Relaxed structures from a DFT study of interstitial F at the (011) twin boundary in C54 TiSi2

They can include metastable forms and reference structures, such as a clean host or a free molecule. Learned potentials proposed many of the starting structures, and made any amorphous part.

A periodic cell (FSi128Ti64), relaxed in r2SCAN with the first 40 atoms held:
193
Lattice="9.5577 5.9227 0 -9.5577 5.9227 0 0 0 23.9105" pbc="T T T"
Ti -0.637 1.711 0
Ti -4.143 4.672 0
Ti 0.637 4.673 0
Ti 5.416 4.672 0
Ti -5.416 7.634 0
Ti -0.637 7.634 0
Ti 4.142 7.634 0
Ti 0.637 10.595 0
Si -3 2.649 1.154
Si 1.779 2.649 1.154
Si -6.558 5.611 1.154
Si -1.779 5.611 1.154
Si 3 5.611 1.154
Si 7.779 5.611 1.154
Si -3 8.572 1.154
Si 1.779 8.572 1.154
Si 0.604 0.649 1.992
Si -5.383 3.61 1.992
Si -0.604 3.61 1.992
Si 4.175 3.611 1.992
Si -4.175 6.572 1.992
Si 0.604 6.572 1.992
Si 5.383 6.572 1.992
Si -0.604 9.533 1.992
Si 0.604 0.649 21.918
Si -5.383 3.61 21.918
Si -0.604 3.61 21.918
Si 4.175 3.611 21.918
Si -4.175 6.572 21.918
Si 0.604 6.572 21.918
Si 5.383 6.572 21.918
Si -0.604 9.533 21.918
Si -3 2.649 22.756
Si 1.779 2.649 22.756
Si -6.558 5.611 22.756
Si -1.779 5.611 22.756
Si 3 5.611 22.756
Si 7.779 5.611 22.756
Si -3 8.572 22.756
Si 1.779 8.572 22.756
Ti -1.775 1.574 3.023
Ti -2.998 4.535 3.025
Ti 1.78 4.534 3.024
Ti 6.559 4.534 3.025
Ti -6.554 7.497 3.024
Ti -1.774 7.496 3.023
Ti 3.004 7.497 3.024
Ti 1.781 10.457 3.025
Si 0.594 2.506 3.974
Si -5.366 5.465 3.971
Si -0.585 5.468 3.974
Si 4.191 5.467 3.972
Si -4.184 8.426 3.971
Si 0.593 8.428 3.974
Si 5.372 8.428 3.973
Si -0.586 11.389 3.973
Si -1.779 3.518 5.01
Si 2.996 3.516 5.012
Si -7.766 6.479 5.015
Si -2.985 6.478 5.014
Si 1.792 6.481 5.017
Si 6.572 6.48 5.014
Si -1.781 9.44 5.016
Si 2.996 9.44 5.017
Ti -0.591 1.478 5.969
Ti -4.176 4.437 5.965
Ti 0.605 4.439 5.968
Ti 5.383 4.436 5.961
Ti -5.368 7.398 5.965
Ti -0.588 7.398 5.97
Ti 4.189 7.4 5.968
Ti 0.605 10.361 5.969
Si -2.976 2.409 6.918
Si 1.795 2.402 6.923
Si -6.558 5.361 6.918
Si -1.778 5.357 6.917
Si 2.998 5.358 6.92
Si 7.777 5.355 6.918
Si -2.983 8.315 6.916
Si 1.797 8.318 6.926
Si 5.405 6.38 7.945
Si 0.601 0.452 7.958
Si -5.363 3.412 7.96
Si -0.578 3.415 7.965
Si 4.2 3.396 7.951
Si -4.179 6.362 7.953
Si 0.599 6.371 7.967
Si -0.585 9.329 7.962
Ti -1.77 1.387 8.911
Ti -2.987 4.343 8.91
Ti 1.792 4.344 8.931
Ti 6.577 4.333 8.916
Ti -6.548 7.297 8.912
Ti -1.769 7.296 8.913
Ti 3.014 7.304 8.932
Ti 1.784 10.269 8.906
Si 4.215 5.217 9.796
Si 0.61 2.301 9.945
Si -5.363 5.267 9.942
Si -4.147 8.188 9.915
Si 0.61 8.23 9.947
Si 5.396 8.252 9.931
Si -0.58 11.204 9.937
Si -0.595 5.266 9.951
Si 3.019 3.229 10.784
Si -1.766 3.269 10.791
Si -7.77 6.224 10.784
Si -2.98 6.214 10.796
Si 1.746 6.255 10.808
Si 6.566 6.255 10.787
Si -1.712 9.197 10.772
Si 2.985 9.228 10.791
Ti 5.506 4.125 11.839
Ti -0.63 1.236 11.942
Ti -4.14 4.195 11.948
Ti -5.402 7.164 11.933
Ti 4.145 7.231 11.887
Ti 0.631 10.133 11.95
Ti 0.637 4.21 11.952
Ti -0.643 7.17 11.954
F 4.042 5.298 12.598
Si 2.726 3 13.104
Si -1.784 3.266 13.098
Si -7.778 6.228 13.099
Si -3.015 6.232 13.108
Si 6.658 6.229 13.088
Si 1.652 6.308 13.137
Si -1.791 9.192 13.092
Si 2.993 9.197 13.101
Si -5.378 5.255 13.941
Si -4.227 8.227 13.945
Si 5.371 8.19 13.937
Si 0.535 2.265 13.995
Si -0.627 5.266 13.952
Si 0.555 8.271 13.965
Si -0.61 11.184 13.953
Si 4.104 5.119 14.395
Ti -1.779 1.394 15.004
Ti -3.003 4.331 14.982
Ti 1.779 4.335 14.966
Ti 6.521 4.348 14.975
Ti -6.578 7.232 15.029
Ti -1.802 7.306 14.984
Ti 2.968 7.338 15.02
Ti 1.776 10.266 14.988
Si -5.363 3.416 15.946
Si 0.576 6.38 15.934
Si 5.408 6.462 15.942
Si 0.574 0.436 15.954
Si 4.178 3.281 15.998
Si -0.598 3.422 15.954
Si -4.194 6.351 15.956
Si -0.618 9.332 15.951
Si -2.973 2.428 17.009
Si 1.772 2.382 16.999
Si -6.58 5.334 17.001
Si -1.798 5.362 16.985
Si 2.976 5.36 17.003
Si 7.753 5.357 16.989
Si -3.001 8.314 16.987
Si 1.774 8.329 16.993
Ti -0.607 1.473 17.946
Ti -4.189 4.445 17.946
Ti 0.599 4.443 17.938
Ti 5.362 4.445 17.926
Ti -0.607 7.399 17.94
Ti 4.177 7.406 17.948
Ti 0.578 10.359 17.941
Ti -5.385 7.371 17.959
Si -1.779 3.522 18.906
Si 2.988 3.511 18.891
Si -7.781 6.47 18.9
Si -2.997 6.477 18.898
Si 1.775 6.488 18.896
Si 6.558 6.479 18.894
Si -1.801 9.442 18.894
Si 2.982 9.437 18.905
Si 0.586 2.506 19.937
Si -5.377 5.46 19.945
Si -0.587 5.473 19.936
Si 4.186 5.464 19.935
Si -4.192 8.431 19.934
Si 0.581 8.43 19.937
Si 5.366 8.432 19.937
Si -0.596 11.387 19.94
Ti -1.781 1.574 20.884
Ti -3.003 4.534 20.889
Ti 1.777 4.533 20.886
Ti 6.553 4.533 20.889
Ti -6.56 7.496 20.886
Ti -1.781 7.498 20.883
Ti 2.998 7.496 20.886
Ti 1.773 10.455 20.891

A periodic cell (FSi128Ti64), relaxed in r2SCAN with the first 40 atoms held:
193
Lattice="9.5577 5.9227 0 -9.5577 5.9227 0 0 0 23.9105" pbc="T T T"
Ti -0.637 1.711 0
Ti -4.143 4.672 0
Ti 0.637 4.673 0
Ti 5.416 4.672 0
Ti -5.416 7.634 0
Ti -0.637 7.634 0
Ti 4.142 7.634 0
Ti 0.637 10.595 0
Si -3 2.649 1.154
Si 1.779 2.649 1.154
Si -6.558 5.611 1.154
Si -1.779 5.611 1.154
Si 3 5.611 1.154
Si 7.779 5.611 1.154
Si -3 8.572 1.154
Si 1.779 8.572 1.154
Si 0.604 0.649 1.992
Si -5.383 3.61 1.992
Si -0.604 3.61 1.992
Si 4.175 3.611 1.992
Si -4.175 6.572 1.992
Si 0.604 6.572 1.992
Si 5.383 6.572 1.992
Si -0.604 9.533 1.992
Si 0.604 0.649 21.918
Si -5.383 3.61 21.918
Si -0.604 3.61 21.918
Si 4.175 3.611 21.918
Si -4.175 6.572 21.918
Si 0.604 6.572 21.918
Si 5.383 6.572 21.918
Si -0.604 9.533 21.918
Si -3 2.649 22.756
Si 1.779 2.649 22.756
Si -6.558 5.611 22.756
Si -1.779 5.611 22.756
Si 3 5.611 22.756
Si 7.779 5.611 22.756
Si -3 8.572 22.756
Si 1.779 8.572 22.756
Ti -1.778 1.573 3.025
Ti -3.001 4.534 3.025
Ti 1.779 4.534 3.024
Ti 6.557 4.533 3.023
Ti -6.557 7.497 3.024
Ti -1.778 7.496 3.023
Ti 3.001 7.497 3.025
Ti 1.778 10.456 3.022
Si 0.59 2.505 3.974
Si -5.37 5.466 3.972
Si -0.59 5.466 3.973
Si 4.188 5.464 3.972
Si -4.19 8.428 3.976
Si 0.589 8.429 3.973
Si 5.369 8.426 3.972
Si -0.59 11.388 3.969
Si -1.787 3.514 5.014
Si 2.99 3.517 5.017
Si -7.772 6.475 5.012
Si -2.993 6.476 5.01
Si 1.785 6.481 5.014
Si 6.565 6.476 5.014
Si -1.786 9.442 5.012
Si 2.99 9.439 5.012
Ti -0.601 1.468 5.963
Ti -4.184 4.437 5.967
Ti 0.597 4.441 5.972
Ti 5.375 4.439 5.973
Ti -5.377 7.397 5.973
Ti -0.598 7.402 5.967
Ti 4.18 7.398 5.965
Ti 0.592 10.363 5.968
Si -2.994 2.393 6.915
Si 1.776 2.391 6.914
Si -6.574 5.354 6.917
Si -1.79 5.36 6.914
Si 2.99 5.367 6.923
Si 7.765 5.354 6.929
Si -2.982 8.317 6.909
Si 1.784 8.326 6.916
Si -0.608 3.405 7.947
Si 4.179 3.397 7.933
Si 0.577 0.451 7.972
Si -5.375 3.412 7.959
Si -4.179 6.366 7.956
Si 0.593 6.381 7.963
Si 5.369 6.37 7.954
Si -0.591 9.335 7.968
Ti -1.787 1.38 8.918
Ti -3.008 4.329 8.9
Ti 1.778 4.343 8.886
Ti 6.552 4.338 8.927
Ti -6.562 7.278 8.903
Ti -1.774 7.3 8.907
Ti 2.989 7.32 8.911
Ti 1.776 10.27 8.923
Si 0.564 2.305 9.906
Si -5.373 5.246 9.939
Si -0.61 5.262 9.914
Si -4.036 8.119 9.938
Si 4.197 5.38 9.976
Si 0.605 8.226 9.955
Si 5.369 8.229 9.951
Si -0.605 11.191 9.955
Si 3.406 3.247 10.496
Si -1.806 3.269 10.799
Si -7.781 6.238 10.804
Si -2.931 6.157 10.803
Si 1.771 6.218 10.796
Si 6.567 6.239 10.806
Si -1.753 9.194 10.799
Si 2.989 9.194 10.801
Ti -0.648 1.24 11.956
F 2.253 3.285 11.955
Ti -4.159 4.203 11.955
Ti 5.435 4.178 11.955
Ti 0.495 4.26 11.955
Ti -5.348 7.095 11.956
Ti -0.628 7.154 11.957
Ti 4.135 7.178 11.957
Ti 0.634 10.134 11.955
Si -1.805 3.27 13.113
Si -7.78 6.237 13.107
Si -2.932 6.156 13.109
Si 1.77 6.216 13.116
Si 6.565 6.238 13.107
Si -1.752 9.195 13.113
Si 2.99 9.195 13.11
Si 3.404 3.249 13.414
Si 4.196 5.381 13.935
Si 0.565 2.305 14.006
Si -5.374 5.247 13.971
Si -0.61 5.263 13.996
Si -4.036 8.12 13.972
Si 0.606 8.227 13.955
Si 5.37 8.23 13.959
Si -0.605 11.193 13.954
Ti -1.787 1.382 14.991
Ti -3.008 4.329 15.011
Ti 1.777 4.344 15.025
Ti 6.551 4.337 14.985
Ti -6.562 7.28 15.006
Ti -1.774 7.301 15.001
Ti 2.989 7.321 14.998
Ti 1.776 10.27 14.989
Si 0.577 0.451 15.94
Si 0.592 6.38 15.949
Si -0.591 9.334 15.942
Si -5.375 3.411 15.952
Si -0.608 3.405 15.964
Si 4.179 3.397 15.977
Si -4.18 6.366 15.955
Si 5.369 6.37 15.958
Si -2.994 2.394 16.994
Si 1.775 2.392 16.995
Si -6.574 5.353 16.994
Si -1.79 5.359 16.997
Si 2.99 5.366 16.988
Si 7.765 5.354 16.982
Si -2.982 8.317 17.001
Si 1.784 8.327 16.994
Ti -0.601 1.467 17.948
Ti -4.184 4.438 17.942
Ti 0.597 4.443 17.937
Ti 5.375 4.441 17.936
Ti -5.376 7.396 17.939
Ti -0.598 7.401 17.945
Ti 4.181 7.396 17.947
Ti 0.593 10.364 17.941
Si -1.787 3.514 18.896
Si 2.99 3.517 18.893
Si -7.772 6.477 18.897
Si -2.993 6.478 18.9
Si 1.784 6.483 18.895
Si 6.565 6.478 18.895
Si -1.786 9.442 18.899
Si 2.991 9.438 18.9
Si 0.59 2.507 19.936
Si -5.371 5.466 19.937
Si -0.59 5.467 19.936
Si 4.189 5.465 19.936
Si -4.19 8.43 19.935
Si 0.589 8.429 19.938
Si 5.369 8.427 19.938
Si -0.59 11.389 19.939
Ti -1.778 1.573 20.885
Ti -3.001 4.533 20.887
Ti 1.779 4.533 20.887
Ti 6.557 4.533 20.889
Ti -6.557 7.497 20.885
Ti -1.778 7.497 20.887
Ti 3.001 7.497 20.885
Ti 1.777 10.455 20.89

A periodic cell (FSi128Ti64), relaxed in r2SCAN with the first 40 atoms held:
193
Lattice="9.5577 5.9227 0 -9.5577 5.9227 0 0 0 23.9105" pbc="T T T"
Ti -0.637 1.711 0
Ti -4.143 4.672 0
Ti 0.637 4.673 0
Ti 5.416 4.672 0
Ti -5.416 7.634 0
Ti -0.637 7.634 0
Ti 4.142 7.634 0
Ti 0.637 10.595 0
Si -3 2.649 1.154
Si 1.779 2.649 1.154
Si -6.558 5.611 1.154
Si -1.779 5.611 1.154
Si 3 5.611 1.154
Si 7.779 5.611 1.154
Si -3 8.572 1.154
Si 1.779 8.572 1.154
Si 0.604 0.649 1.992
Si -5.383 3.61 1.992
Si -0.604 3.61 1.992
Si 4.175 3.611 1.992
Si -4.175 6.572 1.992
Si 0.604 6.572 1.992
Si 5.383 6.572 1.992
Si -0.604 9.533 1.992
Si 0.604 0.649 21.918
Si -5.383 3.61 21.918
Si -0.604 3.61 21.918
Si 4.175 3.611 21.918
Si -4.175 6.572 21.918
Si 0.604 6.572 21.918
Si 5.383 6.572 21.918
Si -0.604 9.533 21.918
Si -3 2.649 22.756
Si 1.779 2.649 22.756
Si -6.558 5.611 22.756
Si -1.779 5.611 22.756
Si 3 5.611 22.756
Si 7.779 5.611 22.756
Si -3 8.572 22.756
Si 1.779 8.572 22.756
Ti -1.775 1.574 3.024
Ti -2.998 4.534 3.025
Ti 1.781 4.535 3.025
Ti 6.559 4.534 3.024
Ti -6.554 7.496 3.023
Ti -1.775 7.497 3.024
Ti 3.004 7.496 3.023
Ti 1.781 10.457 3.025
Si 0.593 2.505 3.973
Si -5.365 5.467 3.973
Si -0.587 5.465 3.971
Si 4.194 5.468 3.974
Si -4.185 8.428 3.974
Si 0.595 8.426 3.971
Si 5.372 8.428 3.974
Si -0.588 11.389 3.971
Si -1.782 3.517 5.017
Si 3 3.518 5.01
Si -7.764 6.48 5.014
Si -2.987 6.479 5.015
Si 1.794 6.478 5.014
Si 6.571 6.481 5.017
Si -1.782 9.438 5.012
Si 2.998 9.44 5.016
Ti -0.59 1.477 5.968
Ti -4.174 4.438 5.969
Ti 0.603 4.438 5.965
Ti 5.384 4.439 5.968
Ti -5.37 7.4 5.969
Ti -0.589 7.399 5.965
Ti 4.191 7.398 5.97
Ti 0.604 10.359 5.961
Si -2.982 2.396 6.926
Si 1.803 2.409 6.918
Si -6.56 5.355 6.917
Si -1.779 5.361 6.918
Si 3.001 5.357 6.917
Si 7.777 5.358 6.919
Si -2.984 8.325 6.923
Si 1.796 8.315 6.916
Si 0.627 0.457 7.945
Si -5.364 3.407 7.961
Si -0.584 3.412 7.959
Si 4.201 3.415 7.965
Si -4.177 6.375 7.958
Si 0.6 6.362 7.953
Si 5.378 6.371 7.967
Si -0.579 9.319 7.951
Ti -1.765 1.382 8.932
Ti -2.995 4.347 8.906
Ti 1.793 4.344 8.91
Ti 6.571 4.344 8.931
Ti -6.548 7.31 8.911
Ti -1.769 7.298 8.912
Ti 3.01 7.296 8.913
Ti 1.798 10.255 8.916
Si -0.564 11.14 9.796
Si 0.617 2.33 9.931
Si -5.359 5.282 9.937
Si -0.584 5.268 9.942
Si -4.169 8.224 9.945
Si 0.632 8.188 9.915
Si 5.39 8.23 9.947
Si 4.184 5.266 9.951
Si -1.793 3.305 10.79
Si 3.013 3.269 10.791
Si -2.991 6.224 10.784
Si 1.799 6.214 10.796
Si -7.77 6.254 10.786
Si 6.526 6.255 10.808
Si -1.759 9.152 10.785
Si 3.068 9.198 10.772
Ti 0.727 10.047 11.838
Ti -0.634 1.309 11.886
Ti -4.148 4.21 11.95
Ti 0.639 4.195 11.948
Ti -5.409 7.158 11.942
Ti -0.623 7.164 11.933
Ti 5.416 4.211 11.952
Ti 4.136 7.17 11.954
F -0.734 11.221 12.599
Si -1.785 3.275 13.101
Si 2.995 3.265 13.098
Si -7.677 6.229 13.087
Si -2.999 6.228 13.1
Si 1.764 6.232 13.108
Si 6.431 6.308 13.138
Si -2.052 8.924 13.104
Si 2.988 9.193 13.092
Si 0.592 2.266 13.937
Si -0.599 5.255 13.941
Si 0.552 8.227 13.945
Si -5.389 5.261 13.953
Si 4.152 5.266 13.952
Si -4.243 8.188 13.995
Si 5.334 8.271 13.965
Si -0.677 11.041 14.395
Ti -1.81 1.415 15.02
Ti -3.003 4.344 14.988
Ti 1.776 4.33 14.982
Ti 6.557 4.335 14.967
Ti -1.799 7.232 15.029
Ti -6.558 7.316 15.004
Ti 2.977 7.306 14.984
Ti 1.742 10.27 14.975
Si 0.628 0.54 15.941
Si -0.584 3.416 15.946
Si 5.355 6.38 15.934
Si -5.396 3.41 15.951
Si 4.181 3.422 15.954
Si -4.204 6.359 15.954
Si 0.585 6.351 15.955
Si -0.601 9.203 15.998
Si -3.005 2.406 16.993
Si 1.806 2.428 17.009
Si -1.801 5.334 17.002
Si -6.584 5.357 16.989
Si 2.981 5.362 16.984
Si 7.755 5.359 17.004
Si -3.007 8.304 16.999
Si 1.778 8.314 16.987
Ti -0.602 1.483 17.948
Ti -4.201 4.437 17.941
Ti 0.59 4.445 17.946
Ti 5.378 4.443 17.938
Ti -5.385 7.395 17.946
Ti 4.172 7.399 17.941
Ti 0.583 10.367 17.927
Ti -0.606 7.372 17.959
Si -1.797 3.514 18.905
Si 3 3.522 18.906
Si -7.778 6.479 18.895
Si -3.002 6.47 18.9
Si 1.782 6.477 18.898
Si 6.554 6.488 18.896
Si -1.791 9.434 18.891
Si 2.978 9.442 18.894
Si 0.587 2.509 19.937
Si -5.375 5.465 19.94
Si -0.598 5.46 19.945
Si 4.192 5.473 19.936
Si -4.193 8.429 19.937
Si 0.586 8.431 19.934
Si 5.36 8.43 19.937
Si -0.594 11.386 19.935
Ti -1.78 1.573 20.886
Ti -3.006 4.533 20.891
Ti 1.776 4.534 20.889
Ti 6.556 4.533 20.886
Ti -6.559 7.497 20.885
Ti -1.781 7.495 20.886
Ti 2.998 7.498 20.883
Ti 1.774 10.456 20.889

A periodic cell (FSi128Ti64), relaxed in r2SCAN with the first 40 atoms held:
193
Lattice="9.5577 5.9227 0 -9.5577 5.9227 0 0 0 23.9105" pbc="T T T"
Ti -0.637 1.711 0
Ti -4.143 4.672 0
Ti 0.637 4.673 0
Ti 5.416 4.672 0
Ti -5.416 7.634 0
Ti -0.637 7.634 0
Ti 4.142 7.634 0
Ti 0.637 10.595 0
Si -3 2.649 1.154
Si 1.779 2.649 1.154
Si -6.558 5.611 1.154
Si -1.779 5.611 1.154
Si 3 5.611 1.154
Si 7.779 5.611 1.154
Si -3 8.572 1.154
Si 1.779 8.572 1.154
Si 0.604 0.649 1.992
Si -5.383 3.61 1.992
Si -0.604 3.61 1.992
Si 4.175 3.611 1.992
Si -4.175 6.572 1.992
Si 0.604 6.572 1.992
Si 5.383 6.572 1.992
Si -0.604 9.533 1.992
Si 0.604 0.649 21.918
Si -5.383 3.61 21.918
Si -0.604 3.61 21.918
Si 4.175 3.611 21.918
Si -4.175 6.572 21.918
Si 0.604 6.572 21.918
Si 5.383 6.572 21.918
Si -0.604 9.533 21.918
Si -3 2.649 22.756
Si 1.779 2.649 22.756
Si -6.558 5.611 22.756
Si -1.779 5.611 22.756
Si 3 5.611 22.756
Si 7.779 5.611 22.756
Si -3 8.572 22.756
Si 1.779 8.572 22.756
Ti -1.779 1.572 3.024
Ti -3.001 4.533 3.023
Ti 1.777 4.533 3.023
Ti 6.556 4.533 3.023
Ti -6.557 7.495 3.023
Ti -1.778 7.496 3.021
Ti 3 7.496 3.024
Ti 1.777 10.456 3.022
Si 0.588 2.503 3.973
Si -5.371 5.464 3.969
Si -0.592 5.467 3.971
Si 4.188 5.465 3.972
Si -4.189 8.427 3.973
Si 0.588 8.428 3.973
Si 5.368 8.427 3.973
Si -0.592 11.387 3.972
Si -1.787 3.518 5.014
Si 2.991 3.513 5.011
Si -7.772 6.474 5.013
Si -2.992 6.478 5.011
Si 1.784 6.479 5.011
Si 6.563 6.474 5.014
Si -1.789 9.438 5.014
Si 2.989 9.439 5.014
Ti -0.6 1.474 5.971
Ti -4.185 4.438 5.964
Ti 0.597 4.439 5.963
Ti 5.373 4.433 5.968
Ti -5.377 7.395 5.963
Ti -0.598 7.398 5.966
Ti 4.178 7.396 5.962
Ti 0.593 10.358 5.968
Si -3.002 2.4 6.915
Si 1.786 2.393 6.916
Si 7.766 5.347 6.917
Si -6.572 5.361 6.919
Si -1.789 5.363 6.915
Si 2.985 5.355 6.911
Si -2.991 8.311 6.918
Si 1.784 8.319 6.919
Si -5.381 3.412 7.946
Si 5.364 6.348 7.947
Si 0.592 0.439 7.96
Si -0.591 3.418 7.953
Si 4.178 3.4 7.954
Si -4.193 6.367 7.959
Si 0.589 6.371 7.96
Si -0.589 9.328 7.967
Ti -1.77 1.389 8.875
Ti 1.774 4.337 8.904
Ti 6.555 4.312 8.919
Ti -2.997 4.35 8.903
Ti -6.559 7.293 8.913
Ti -1.785 7.304 8.924
Ti 2.996 7.301 8.91
Ti 1.779 10.262 8.918
Si 0.602 2.295 9.92
Si 4.132 5.234 9.931
Si -0.596 5.262 9.928
Si -4.182 8.194 9.938
Si 5.358 8.275 9.9
Si -5.375 5.258 9.957
Si 0.6 8.226 9.953
Si -0.616 11.188 9.955
Si 6.443 6.255 10.627
Si 2.958 3.24 10.791
Si -1.768 3.269 10.771
Si -7.776 6.222 10.792
Si -2.995 6.214 10.803
Si 1.769 6.223 10.78
Si -1.78 9.182 10.836
Si 2.987 9.187 10.793
Ti -0.603 1.253 11.931
Ti 5.353 4.132 11.89
Ti 0.617 4.193 11.942
Ti -0.614 7.12 11.934
Ti -5.407 7.169 11.946
Ti 4.147 7.196 11.931
Ti -4.128 4.17 11.961
Ti 0.628 10.127 11.951
Si 6.631 6.978 12.779
Si 2.923 3.199 13.102
Si -1.728 3.351 13.095
Si -7.768 6.23 13.102
Si -2.992 6.224 13.111
Si 1.76 6.24 13.095
Si -1.649 9.066 13.15
Si 2.983 9.207 13.1
F 6.44 5.258 13.21
Si 3.978 5.226 13.931
Si -5.376 5.266 13.946
Si -4.176 8.218 13.942
Si 0.598 2.29 13.97
Si -0.566 5.294 13.97
Si 0.62 8.21 13.966
Si -0.552 11.2 13.993
Si 5.276 8.263 14.097
Ti -1.763 1.441 15.011
Ti 1.767 4.335 14.991
Ti 6.587 4.291 15.022
Ti -2.998 4.351 15.002
Ti -6.552 7.296 14.993
Ti -1.78 7.283 15.017
Ti 2.986 7.318 14.994
Ti 1.778 10.267 14.994
Si 4.19 3.409 15.933
Si 5.373 6.354 15.916
Si 0.607 0.458 15.956
Si -5.411 3.442 16
Si -0.581 3.428 15.958
Si -4.195 6.364 15.954
Si 0.6 6.37 15.961
Si -0.586 9.319 15.96
Si -3.005 2.409 16.989
Si 1.794 2.402 16.989
Si -6.582 5.376 16.997
Si -1.788 5.357 17.001
Si 2.993 5.351 16.986
Si 7.772 5.355 16.99
Si -2.997 8.295 17.01
Si 1.788 8.322 17.002
Ti -0.599 1.477 17.935
Ti 0.599 4.444 17.949
Ti 5.38 4.435 17.93
Ti -5.376 7.398 17.949
Ti -0.593 7.395 17.95
Ti 4.186 7.393 17.936
Ti 0.598 10.364 17.947
Ti -4.184 4.447 17.953
Si -1.787 3.516 18.898
Si 2.995 3.518 18.898
Si -7.776 6.484 18.901
Si -2.991 6.481 18.902
Si 1.792 6.479 18.896
Si 6.568 6.479 18.89
Si -1.784 9.442 18.896
Si 2.995 9.438 18.902
Si 0.586 2.508 19.936
Si -5.37 5.47 19.941
Si -0.592 5.467 19.939
Si 4.194 5.467 19.932
Si -4.187 8.433 19.937
Si 0.592 8.429 19.94
Si 5.37 8.427 19.936
Si -0.591 11.392 19.938
Ti -1.779 1.574 20.887
Ti -3.001 4.533 20.889
Ti 1.779 4.534 20.887
Ti 6.558 4.533 20.889
Ti -6.557 7.499 20.885
Ti -1.776 7.498 20.888
Ti 3.003 7.496 20.886
Ti 1.778 10.456 20.89
